Relaxed structures from a DFT study of a vacancy of B in BAs (F-43m)

They can include metastable forms and reference structures, such as a clean host or a free molecule. Learned potentials proposed many of the starting structures, and made any amorphous part.

A periodic cell (As128B127, charge -1, net moment 2 μB), relaxed in r2SCAN:
255
Lattice="-9.5691 9.5691 9.5691 9.5691 -9.5691 9.5691 9.5691 9.5691 -9.5691" pbc="T T T"
As 8.37 5.983 -5.984
As 8.371 10.759 -5.984
B 9.567 4.789 -4.787
B 7.172 7.177 -4.788
B 9.569 9.565 -4.787
B 7.176 11.951 -4.784
As 8.371 3.595 -3.589
As 13.16 3.595 -3.589
As 5.976 5.983 -3.59
As 10.766 5.982 -3.59
As 8.37 8.371 -3.59
As 5.976 10.759 -3.589
As 3.592 13.157 -3.586
B 4.778 2.403 -2.395
B 9.568 2.402 -2.392
B 14.358 2.403 -2.389
B 7.173 4.789 -2.393
B 11.963 4.789 -2.391
B 4.779 7.177 -2.392
B 9.568 7.177 -2.392
B 7.173 9.565 -2.391
B 4.778 11.951 -2.389
B 2.395 14.353 -2.391
As 3.592 1.197 -1.197
As 8.369 1.211 -1.193
As 13.157 1.21 -1.198
As 17.94 1.196 -1.196
As 1.195 3.589 -1.195
As 5.976 3.595 -1.195
As 10.765 3.595 -1.195
As 3.583 5.982 -1.194
As 8.37 5.982 -1.194
As 1.192 8.372 -1.193
As 5.976 8.371 -1.194
As 3.582 10.759 -1.194
As 8.371 10.759 -1.195
As 5.979 13.144 -1.198
As 1.196 13.158 -1.196
B 9.58 0.02 -0.005
B 14.345 0.004 -0.004
B 2.393 2.391 0
B 7.175 2.403 0.001
B 11.962 2.4 0.002
B 0 4.784 0.004
B 4.78 4.787 0.003
B 9.569 4.789 0.003
B 2.387 7.176 0.005
B 7.172 7.176 0.004
B -0.002 9.569 0.004
B 4.778 9.565 0.005
B 9.567 9.565 0.003
B 2.391 11.96 0.002
B 7.174 11.953 0.002
As 1.196 1.19 1.192
As 5.984 1.197 1.193
As 10.762 1.21 1.198
As 15.545 1.196 1.195
As -1.196 3.588 1.201
As 3.585 3.589 1.2
As 8.371 3.595 1.201
As 13.159 3.593 1.199
As 1.193 5.981 1.205
As 5.973 5.982 1.203
As 10.766 5.983 1.2
As -1.195 8.373 1.205
As 3.581 8.371 1.204
As 8.37 8.371 1.2
As 1.193 10.766 1.201
As 5.977 10.76 1.199
As 3.591 13.158 1.195
As 1.197 15.551 1.192
B 2.395 -0.004 2.388
B 7.183 -0.004 2.383
B 11.956 0.004 2.385
B 16.742 -0.003 2.389
B 0.002 2.381 2.387
B 4.785 2.39 2.391
B 9.571 2.403 2.398
B 14.354 2.394 2.394
B -2.386 4.789 2.403
B 2.387 4.781 2.401
B 7.173 4.787 2.397
B 11.964 4.789 2.398
B -0.001 7.177 2.405
B 4.773 7.173 2.403
B 9.568 7.177 2.397
B -2.389 9.573 2.401
B 2.384 9.565 2.403
B 7.172 9.565 2.398
B -0.004 11.972 2.387
B 4.782 11.959 2.394
B 2.393 14.356 2.389
B -0.001 16.746 2.389
As 1.197 -1.198 3.585
As 5.985 -1.198 3.581
As 10.762 -1.196 3.581
As 15.542 -1.197 3.582
As 3.59 1.191 3.586
As 8.374 1.197 3.584
As 13.155 1.196 3.586
As -3.586 3.588 3.593
As 1.193 3.574 3.588
As 5.976 3.589 3.591
As 10.765 3.595 3.594
As -1.187 5.98 3.61
As 3.568 5.98 3.609
As 8.37 5.982 3.593
As -3.57 8.374 3.609
As 1.185 8.374 3.61
As 5.972 8.371 3.595
As -1.195 10.779 3.588
As 3.583 10.766 3.593
As 8.371 10.759 3.594
As 1.196 13.164 3.585
B 4.787 -4.782 4.783
B 14.348 -4.78 4.781
B 2.395 -2.393 4.781
B 7.18 -2.393 4.78
B 11.956 -2.391 4.78
B 4.788 -0.004 4.781
B 9.569 0 4.781
B 14.349 -0.003 4.783
B 2.393 2.384 4.783
B 7.176 2.39 4.784
B 11.962 2.394 4.785
B -4.775 4.789 4.792
B 0.012 4.764 4.79
B 4.776 4.781 4.79
B 9.569 4.788 4.789
B -2.356 7.191 4.823
B 2.353 7.163 4.823
B 7.171 7.176 4.789
B -4.778 9.573 4.79
B -0.014 9.589 4.79
B 4.773 9.565 4.792
B 9.567 9.566 4.789
B -2.395 11.97 4.783
B 2.391 11.972 4.785
B 7.174 11.96 4.785
As 8.372 -5.981 5.98
As 13.151 -5.974 5.98
As 5.984 -3.587 5.979
As 10.761 -3.587 5.979
As 3.591 -1.198 5.979
As 8.375 -1.197 5.979
As 13.152 -1.198 5.979
As 1.196 1.19 5.98
As 5.985 1.19 5.98
As 10.764 1.196 5.98
As -1.2 3.574 5.978
As 3.589 3.574 5.984
As 8.371 3.589 5.981
As -3.568 5.98 5.991
As 1.141 5.953 6.036
As 5.971 5.981 5.983
As 10.767 5.982 5.984
As -5.974 8.373 5.983
As -1.143 8.401 6.036
As 3.566 8.374 5.991
As 8.369 8.372 5.984
As -3.591 10.779 5.984
As 1.198 10.78 5.978
As 5.975 10.766 5.983
B 9.568 -7.177 7.177
B 7.18 -4.781 7.178
B 11.956 -4.781 7.177
B 4.787 -2.392 7.177
B 9.568 -2.392 7.177
B 2.394 -0.005 7.177
B 7.18 -0.004 7.177
B 11.956 -0.004 7.178
B -0.001 2.383 7.177
B 4.789 2.381 7.174
B 9.568 2.392 7.177
B -2.388 4.765 7.189
B 2.386 4.764 7.164
B 7.172 4.784 7.176
B -4.774 7.177 7.177
B 4.771 7.177 7.177
B 9.568 7.177 7.177
B -7.174 9.569 7.176
B -2.388 9.59 7.165
B 2.386 9.589 7.19
B 7.172 9.569 7.178
As -1.143 5.953 8.32
As 1.141 8.401 8.32
As 5.984 -5.975 8.375
As 3.591 -3.586 8.375
As 8.374 -3.587 8.376
As 1.197 -1.198 8.375
As 5.984 -1.198 8.375
As 3.591 1.19 8.374
As 8.372 1.196 8.375
As 1.198 3.574 8.376
As 5.975 3.588 8.372
As -5.974 5.981 8.371
As 3.566 5.98 8.363
As 8.369 5.982 8.371
As -8.372 8.372 8.371
As -3.568 8.374 8.363
As 5.971 8.373 8.371
B -2.356 7.164 9.532
B 2.353 7.19 9.532
B 7.176 -7.175 9.571
B 4.788 -4.78 9.574
B 2.395 -2.392 9.573
B 7.18 -2.391 9.574
B 4.787 -0.003 9.572
B 2.391 2.382 9.57
B 7.174 2.394 9.569
B -4.778 4.781 9.565
B -0.013 4.764 9.564
B 4.773 4.789 9.562
B 9.567 4.788 9.565
B -7.173 7.176 9.566
B 7.171 7.178 9.566
B -4.775 9.565 9.562
B 9.569 9.566 9.565
As -3.57 5.98 10.746
As 1.185 5.98 10.745
As -1.187 8.374 10.745
As 3.568 8.374 10.746
As 5.985 -3.587 10.774
As 3.594 -1.197 10.772
As 1.196 1.19 10.77
As 5.981 1.196 10.769
As -1.195 3.575 10.767
As 3.583 3.588 10.762
As 8.371 3.595 10.761
As 5.972 5.982 10.76
As -5.974 8.371 10.76
As 8.37 8.371 10.761
B -0.001 7.177 11.95
B 4.793 -2.389 11.972
B 2.393 -0.003 11.966
B -0.004 2.381 11.967
B 4.782 2.394 11.961
B -2.389 4.781 11.954
B 2.384 4.789 11.952
B 7.172 4.789 11.957
B -4.776 7.174 11.952
B 4.773 7.18 11.952
As -1.195 5.981 13.15
As 3.595 -3.587 13.164
As 1.197 -1.198 13.162
As 3.59 1.196 13.16
As -3.588 3.589 13.155
As 1.193 3.588 13.153
As 5.977 3.593 13.156
As -5.975 5.982 13.152
As 3.581 5.982 13.15
B 2.396 -2.391 14.358
B 2.391 2.394 14.353
B -0.002 4.784 14.35
As 1.196 1.196 15.55

A periodic cell (As128B127, charge -2, net moment 1 μB), relaxed in r2SCAN:
255
Lattice="-9.5691 9.5691 9.5691 9.5691 -9.5691 9.5691 9.5691 9.5691 -9.5691" pbc="T T T"
As 8.376 8.372 -8.37
B 9.572 7.179 -7.169
B 7.178 9.569 -7.175
As 8.377 5.984 -5.97
As 5.98 8.373 -5.98
B 4.786 4.787 -4.783
B 9.579 4.795 -4.766
B 7.175 7.184 -4.781
As 3.588 3.589 -3.589
As 8.376 3.592 -3.581
As 13.153 3.593 -3.573
As 5.982 5.982 -3.586
As 10.773 5.989 -3.552
As 3.588 8.374 -3.588
As 8.377 8.369 -3.573
As 5.978 10.767 -3.589
B 4.784 2.391 -2.393
B 9.573 2.393 -2.385
B 14.359 2.391 -2.391
B 2.393 4.785 -2.391
B 7.177 4.789 -2.385
B 11.987 4.796 -2.359
B 4.784 7.179 -2.391
B 9.58 7.203 -2.359
B 2.39 9.569 -2.391
B 7.175 9.575 -2.391
B 4.779 11.968 -2.397
As 8.369 1.196 -1.195
As 13.158 1.198 -1.195
As 1.196 3.586 -1.197
As 5.979 3.585 -1.195
As 10.762 3.595 -1.189
As 3.588 5.981 -1.195
As 8.379 5.979 -1.189
As 1.195 8.374 -1.195
As 5.982 8.374 -1.195
As 3.587 10.769 -1.197
As 1.197 13.162 -1.199
B 9.566 0 0.002
B 14.355 0 -0.001
B 2.392 2.389 0
B 7.162 2.379 0.007
B 11.961 2.394 0
B 0 4.783 -0.001
B 4.783 4.783 0.002
B 9.552 4.768 0.025
B 2.392 7.177 0
B 7.178 7.177 0
B 0 9.572 0.002
B 4.783 9.572 -0.001
B 2.392 11.965 0
B 0.006 14.361 0.002
As 10.785 6.001 1.107
As 3.584 -1.199 1.2
As 8.37 -1.197 1.198
As 13.157 -1.195 1.196
As 1.197 1.193 1.199
As 5.97 1.187 1.198
As 10.764 1.198 1.195
As 15.553 1.196 1.196
As -1.196 3.585 1.196
As 3.587 3.586 1.198
As 8.359 3.575 1.191
As 13.159 3.595 1.19
As 1.195 5.981 1.196
As 5.982 5.98 1.195
As 3.588 8.374 1.196
As 8.379 8.376 1.19
As 1.196 10.769 1.198
As 5.979 10.769 1.196
As -1.187 13.168 1.198
As 3.586 13.162 1.199
As 1.199 15.554 1.2
B 4.781 -2.394 2.4
B 9.569 -2.393 2.392
B 14.353 -2.39 2.392
B 2.39 -0.003 2.4
B 7.17 -0.004 2.398
B 11.959 0 2.391
B 0 2.391 2.394
B 4.779 2.387 2.398
B 9.563 2.391 2.392
B 14.349 2.393 2.386
B 2.39 4.785 2.392
B 7.175 4.779 2.392
B 11.935 4.796 2.36
B -0.001 7.179 2.391
B 4.784 7.176 2.391
B 9.58 7.151 2.36
B -2.391 9.575 2.392
B 2.393 9.569 2.392
B 7.177 9.566 2.386
B 0.004 11.968 2.398
B 4.784 11.963 2.394
B -2.387 14.359 2.398
B 2.393 14.357 2.4
As 3.586 -3.586 3.602
As 8.373 -3.588 3.589
As 13.157 -3.588 3.588
As 1.197 -1.197 3.603
As 5.976 -1.199 3.599
As 10.764 -1.196 3.588
As -1.195 1.195 3.594
As 3.585 1.192 3.599
As 8.371 1.195 3.589
As 13.156 1.198 3.587
As 1.196 3.589 3.589
As 5.978 3.587 3.589
As 10.769 3.593 3.574
As -1.198 5.982 3.587
As 3.588 5.981 3.588
As 8.376 5.985 3.574
As 1.196 8.374 3.588
As 5.982 8.372 3.587
As -1.195 10.767 3.589
As 3.588 10.765 3.589
As -3.587 13.16 3.589
As 1.199 13.162 3.599
B 4.784 -4.785 4.797
B 2.392 -2.392 4.805
B 7.177 -2.399 4.788
B 11.961 -2.392 4.785
B -0.001 0.001 4.797
B 4.774 -0.01 4.803
B 9.567 -0.002 4.786
B 14.351 0.002 4.783
B -2.396 2.396 4.782
B 2.385 2.394 4.788
B 7.173 2.389 4.788
B 11.954 2.392 4.781
B -0.002 4.787 4.783
B 4.782 4.783 4.786
B 9.568 4.785 4.773
B -2.392 7.184 4.781
B 2.392 7.177 4.785
B 7.175 7.17 4.781
B 0.002 9.571 4.786
B 4.786 9.567 4.783
B -2.389 11.965 4.788
B 2.399 11.961 4.788
As 8.374 -5.982 5.98
As 5.976 -3.584 5.996
As 10.765 -3.588 5.981
As 3.58 -1.204 6.017
As 8.371 -1.197 5.983
As 1.2 1.192 5.996
As 5.977 1.193 5.988
As 10.765 1.196 5.98
As -1.198 3.591 5.98
As 3.587 3.587 5.983
As 8.374 3.591 5.976
As 13.154 3.593 5.97
As -3.593 5.984 5.97
As 1.195 5.981 5.981
As 5.98 5.981 5.98
As 10.766 5.983 5.967
As -1.197 8.373 5.98
As 3.588 8.373 5.981
As 8.377 8.37 5.97
As -3.591 10.764 5.976
As 1.196 10.767 5.983
As 5.982 10.764 5.98
B 7.178 -4.79 7.178
B 4.773 -2.418 7.21
B 9.568 -2.393 7.178
B 2.366 -0.011 7.21
B 7.176 -0.004 7.184
B -0.006 2.394 7.178
B 4.78 2.392 7.184
B 9.569 2.394 7.176
B -2.399 4.79 7.172
B 2.39 4.785 7.178
B 7.178 4.785 7.176
B 11.959 4.788 7.17
B -4.788 7.179 7.17
B 0 7.179 7.178
B 4.784 7.176 7.178
B 9.572 7.176 7.17
B -2.394 9.569 7.176
B 2.393 9.57 7.178
B 7.182 9.565 7.172
As 5.994 -5.994 8.379
As 8.371 -3.589 8.374
As 5.974 -1.193 8.38
As -1.21 1.21 8.379
As 3.59 1.19 8.38
As 8.373 1.2 8.374
As -3.599 3.599 8.372
As 1.195 3.587 8.374
As 5.984 3.59 8.374
As -5.985 5.985 8.369
As -1.2 5.982 8.372
As 3.588 5.981 8.374
As 8.376 5.982 8.371
As -8.37 8.37 8.369
As -3.593 8.372 8.371
As 1.195 8.374 8.374
As 5.983 8.373 8.372
As -5.983 10.762 8.371
As 3.568 -3.568 8.462
As 1.216 -1.216 8.463
B 4.801 -4.801 9.544
B -0.017 0.017 9.544
B 7.19 -7.191 9.563
B 7.175 -2.392 9.569
B 4.801 0.017 9.594
B -2.407 2.407 9.563
B 2.392 2.391 9.569
B 7.19 2.407 9.576
B -4.792 4.792 9.568
B -0.003 4.786 9.568
B 4.786 4.786 9.571
B -7.177 7.177 9.569
B -2.396 7.177 9.569
B 2.392 7.177 9.569
B 7.18 7.177 9.569
B -9.563 9.563 9.568
B -4.792 9.563 9.571
As 3.568 -1.216 10.676
As 5.974 -3.591 10.759
As 8.371 -1.195 10.764
As 1.193 1.19 10.759
As 5.994 1.21 10.76
As -1.2 3.59 10.765
As 3.589 3.587 10.764
As -3.593 5.982 10.768
As 1.195 5.981 10.765
As 5.983 5.982 10.767
B 4.773 -2.366 11.929
B 2.417 -0.011 11.929
B 7.176 -4.78 11.955
B 0.003 2.392 11.955
B 4.79 2.394 11.961
B -2.394 4.785 11.963
B 2.393 4.785 11.961
As 3.58 -3.58 13.122
As 1.204 -1.204 13.122
As 5.976 -1.2 13.143
As 3.584 1.192 13.143
As 5.977 -5.977 13.151
As -1.194 1.193 13.151
As -3.591 3.591 13.163
As 1.196 3.587 13.156
B 4.774 -4.774 14.336
B 2.392 -2.392 14.334
B 0.01 -0.01 14.336
B 4.784 0.001 14.342
B -2.389 2.389 14.351
B 2.399 2.394 14.35
B 0.002 4.783 14.352
As 3.586 -1.197 15.536
As 1.199 1.192 15.539
B 2.393 -0.003 16.739
B 0.004 2.387 16.741
As -1.187 1.187 17.941
